Relaxed structures from a DFT study of these cases:
- Ge in place of one Si atom in the top plane of the Si-terminated NbSi2(10-12) surface
- Ge in place of one Si atom 0.4 Å below the Si-terminated NbSi2(10-12) surface
- Ge in place of one Si atom 1.9 Å below the Si-terminated NbSi2(10-12) surface
- Ge in place of one Si atom 4.1 Å below the Si-terminated NbSi2(10-12) surface

They can include metastable forms, forms that only their symmetry keeps from distorting, and reference structures, such as a clean host or a free molecule. Many lattices were held, and may come from another functional. Learned potentials proposed many of the starting structures, and made any amorphous part.

A slab (1 Ge, 24 Nb and 51 Si atoms), relaxed in rev-vdW-DF2 with the first 24 atoms held:
76
Lattice="9.6135 0 0 0 10.6258 0 0 0 23.9" pbc="T T F"
Si 1.15 6.619 5.537
Si 5.957 6.619 5.537
Si 3.553 10.208 5.5
Si 8.36 10.208 5.5
Si 2.403 2.51 5.987
Si 7.21 2.51 5.987
Si 3.657 5.579 6.362
Si 8.464 5.579 6.362
Nb 1.202 9.098 6.381
Nb 6.008 9.098 6.381
Nb 0 1.47 6.812
Nb 4.807 1.47 6.812
Nb 1.202 4.468 7.243
Nb 6.008 4.468 7.243
Si 3.657 7.987 7.262
Si 8.464 7.987 7.262
Si 2.403 0.43 7.637
Si 7.21 0.43 7.637
Si 3.553 3.358 8.124
Si 8.36 3.358 8.124
Si 1.15 6.947 8.087
Si 5.957 6.947 8.087
Si 0 9.874 8.573
Si 4.807 9.874 8.573
Si 1.251 2.304 8.931
Si 6.058 2.305 8.932
Nb 3.594 5.831 8.975
Nb 8.4 5.831 8.976
Nb 2.39 8.823 9.412
Nb 7.197 8.823 9.413
Nb 3.598 1.199 9.836
Nb 8.404 1.199 9.836
Si 1.245 4.713 9.827
Si 6.051 4.713 9.829
Si 4.793 7.798 10.221
Si 9.6 7.797 10.22
Si 1.135 0.092 10.724
Si 5.941 0.093 10.726
Si 3.556 3.689 10.698
Si 8.361 3.69 10.7
Si 2.385 6.615 11.154
Si 7.19 6.614 11.156
Nb 1.204 2.581 11.551
Nb 6.011 2.582 11.556
Si 3.649 9.69 11.558
Si 8.456 9.69 11.558
Nb 0.003 5.605 11.972
Nb 4.809 5.601 11.977
Si 3.665 1.477 12.441
Si 8.472 1.475 12.44
Nb 1.176 8.568 12.409
Nb 5.982 8.567 12.411
Si 2.386 4.553 12.801
Si 7.198 4.553 12.811
Si 1.178 0.39 13.344
Si 5.986 0.388 13.345
Si 3.525 7.455 13.275
Si 8.334 7.456 13.276
Si 4.798 3.343 13.793
Si 9.607 3.339 13.79
Nb 3.571 9.923 14.134
Nb 8.38 9.924 14.135
Si 1.184 6.474 14.298
Si 5.991 6.469 14.294
Nb 2.399 2.341 14.511
Nb 7.212 2.333 14.513
Nb 3.594 5.309 14.945
Nb 8.422 5.308 14.945
Si 1.207 8.963 15.041
Si 6.012 8.961 15.041
Si 0.048 1.326 15.304
Si 4.854 1.321 15.3
Si 1.174 4.395 15.692
Si 3.903 7.741 15.667
Si 8.714 7.74 15.67
Ge 5.971 4.381 15.834

A slab (1 Ge, 24 Nb and 51 Si atoms), relaxed in rev-vdW-DF2 with the first 24 atoms held:
76
Lattice="9.6135 0 0 0 10.6258 0 0 0 23.9" pbc="T T F"
Si 1.15 6.619 5.537
Si 5.957 6.619 5.537
Si 3.553 10.208 5.5
Si 8.36 10.208 5.5
Si 2.403 2.51 5.987
Si 7.21 2.51 5.987
Si 3.657 5.579 6.362
Si 8.464 5.579 6.362
Nb 1.202 9.098 6.381
Nb 6.008 9.098 6.381
Nb 0 1.47 6.812
Nb 4.807 1.47 6.812
Nb 1.202 4.468 7.243
Nb 6.008 4.468 7.243
Si 3.657 7.987 7.262
Si 8.464 7.987 7.262
Si 2.403 0.43 7.637
Si 7.21 0.43 7.637
Si 3.553 3.358 8.124
Si 8.36 3.358 8.124
Si 1.15 6.947 8.087
Si 5.957 6.947 8.087
Si 0 9.874 8.573
Si 4.807 9.874 8.573
Si 1.25 2.303 8.933
Si 6.059 2.304 8.931
Nb 3.594 5.831 8.976
Nb 8.401 5.831 8.976
Nb 2.39 8.823 9.412
Nb 7.196 8.823 9.412
Nb 3.597 1.199 9.836
Nb 8.405 1.198 9.838
Si 1.245 4.713 9.828
Si 6.052 4.713 9.827
Si 4.792 7.799 10.22
Si 9.6 7.798 10.221
Si 1.135 0.091 10.728
Si 5.941 0.092 10.725
Si 3.556 3.69 10.698
Si 8.363 3.687 10.699
Si 2.383 6.618 11.154
Si 7.191 6.615 11.155
Nb 1.204 2.581 11.555
Nb 6.01 2.58 11.55
Si 3.646 9.691 11.56
Si 8.454 9.688 11.557
Nb 0.001 5.602 11.972
Nb 4.808 5.605 11.97
Si 3.663 1.475 12.44
Nb 1.175 8.57 12.411
Nb 5.981 8.568 12.411
Si 8.475 1.468 12.45
Si 2.387 4.557 12.8
Si 7.194 4.552 12.8
Si 5.985 0.392 13.341
Si 3.524 7.456 13.275
Si 8.329 7.452 13.276
Si 1.163 0.402 13.354
Si 4.799 3.342 13.787
Si 9.608 3.33 13.796
Nb 3.571 9.924 14.135
Nb 8.373 9.913 14.131
Si 1.179 6.479 14.298
Si 5.986 6.476 14.301
Nb 7.197 2.348 14.511
Nb 2.413 2.35 14.513
Nb 3.602 5.309 14.941
Nb 8.408 5.303 14.942
Si 1.199 8.977 15.04
Si 6.009 8.968 15.043
Si 4.855 1.329 15.303
Ge 0.068 1.305 15.474
Si 1.178 4.408 15.685
Si 5.978 4.396 15.689
Si 3.9 7.74 15.669
Si 8.711 7.734 15.669

A slab (1 Ge, 24 Nb and 51 Si atoms), relaxed in rev-vdW-DF2 with the first 24 atoms held:
76
Lattice="9.6135 0 0 0 10.6258 0 0 0 23.9" pbc="T T F"
Si 1.15 6.619 5.537
Si 5.957 6.619 5.537
Si 3.553 10.208 5.5
Si 8.36 10.208 5.5
Si 2.403 2.51 5.987
Si 7.21 2.51 5.987
Si 3.657 5.579 6.362
Si 8.464 5.579 6.362
Nb 1.202 9.098 6.381
Nb 6.008 9.098 6.381
Nb 0 1.47 6.812
Nb 4.807 1.47 6.812
Nb 1.202 4.468 7.243
Nb 6.008 4.468 7.243
Si 3.657 7.987 7.262
Si 8.464 7.987 7.262
Si 2.403 0.43 7.637
Si 7.21 0.43 7.637
Si 3.553 3.358 8.124
Si 8.36 3.358 8.124
Si 1.15 6.947 8.087
Si 5.957 6.947 8.087
Si 0 9.874 8.573
Si 4.807 9.874 8.573
Si 1.252 2.303 8.932
Si 6.058 2.305 8.93
Nb 3.594 5.831 8.976
Nb 8.401 5.831 8.976
Nb 2.389 8.823 9.412
Nb 7.197 8.823 9.412
Nb 3.597 1.198 9.836
Nb 8.403 1.198 9.837
Si 1.246 4.713 9.829
Si 6.051 4.713 9.827
Si 4.796 7.797 10.22
Si 9.6 7.798 10.218
Si 1.132 0.09 10.727
Si 5.94 0.09 10.723
Si 3.555 3.69 10.703
Si 8.366 3.69 10.698
Si 2.386 6.617 11.154
Si 7.189 6.619 11.156
Nb 6.016 2.577 11.546
Nb 1.204 2.58 11.556
Si 3.646 9.68 11.559
Si 8.454 9.69 11.562
Nb 0.003 5.61 11.97
Nb 4.809 5.609 11.971
Si 3.641 1.448 12.432
Si 8.471 1.477 12.445
Nb 1.173 8.565 12.41
Nb 5.98 8.569 12.417
Si 2.371 4.565 12.81
Si 7.21 4.56 12.795
Si 1.166 0.386 13.35
Si 5.989 0.399 13.325
Si 3.52 7.452 13.286
Si 8.329 7.458 13.275
Ge 4.8 3.34 13.818
Si 9.607 3.332 13.798
Nb 3.571 9.924 14.136
Nb 8.378 9.923 14.143
Si 1.175 6.48 14.311
Si 5.98 6.478 14.306
Nb 2.382 2.329 14.517
Nb 7.224 2.335 14.53
Nb 8.409 5.304 14.946
Nb 3.59 5.326 14.965
Si 1.198 8.958 15.039
Si 6 8.988 15.05
Si 4.911 1.227 15.35
Si 0.053 1.33 15.32
Si 1.169 4.391 15.695
Si 6.002 4.443 15.749
Si 3.907 7.75 15.681
Si 8.679 7.738 15.671

A slab (1 Ge, 24 Nb and 51 Si atoms), relaxed in rev-vdW-DF2 with the first 24 atoms held:
76
Lattice="9.6135 0 0 0 10.6258 0 0 0 23.9" pbc="T T F"
Si 1.15 6.619 5.537
Si 5.957 6.619 5.537
Si 3.553 10.208 5.5
Si 8.36 10.208 5.5
Si 2.403 2.51 5.987
Si 7.21 2.51 5.987
Si 3.657 5.579 6.362
Si 8.464 5.579 6.362
Nb 1.202 9.098 6.381
Nb 6.008 9.098 6.381
Nb 0 1.47 6.812
Nb 4.807 1.47 6.812
Nb 1.202 4.468 7.243
Nb 6.008 4.468 7.243
Si 3.657 7.987 7.262
Si 8.464 7.987 7.262
Si 2.403 0.43 7.637
Si 7.21 0.43 7.637
Si 3.553 3.358 8.124
Si 8.36 3.358 8.124
Si 1.15 6.947 8.087
Si 5.957 6.947 8.087
Si 0 9.874 8.573
Si 4.807 9.874 8.573
Si 1.252 2.307 8.931
Si 6.06 2.307 8.931
Nb 3.594 5.83 8.976
Nb 8.398 5.831 8.976
Nb 2.391 8.822 9.415
Nb 7.191 8.819 9.401
Nb 3.599 1.2 9.837
Nb 8.406 1.211 9.833
Si 1.245 4.714 9.83
Si 6.051 4.714 9.83
Si 0.009 7.774 10.21
Si 4.795 7.796 10.222
Si 1.161 0.104 10.718
Si 5.924 0.092 10.72
Si 3.557 3.69 10.7
Si 8.362 3.696 10.699
Si 2.389 6.611 11.16
Si 7.191 6.615 11.162
Nb 1.204 2.584 11.555
Nb 6.012 2.58 11.554
Si 3.648 9.687 11.564
Ge 8.438 9.682 11.578
Nb 0.003 5.606 11.978
Nb 4.811 5.601 11.977
Si 3.666 1.474 12.445
Nb 1.19 8.56 12.42
Nb 5.968 8.56 12.423
Si 8.473 1.514 12.45
Si 2.39 4.553 12.806
Si 7.196 4.553 12.809
Si 1.181 0.389 13.349
Si 3.523 7.449 13.287
Si 8.323 7.439 13.311
Si 5.988 0.389 13.352
Si 0 3.344 13.803
Si 4.804 3.338 13.795
Nb 3.574 9.92 14.14
Nb 8.382 9.922 14.178
Si 1.18 6.474 14.31
Si 5.985 6.472 14.312
Nb 2.403 2.343 14.518
Nb 7.207 2.343 14.524
Nb 3.604 5.302 14.95
Nb 8.41 5.301 14.957
Si 1.212 8.965 15.052
Si 6.009 8.972 15.057
Si 0.058 1.322 15.314
Si 4.857 1.321 15.31
Si 1.177 4.397 15.702
Si 5.977 4.394 15.699
Si 3.909 7.736 15.679
Si 8.729 7.73 15.699
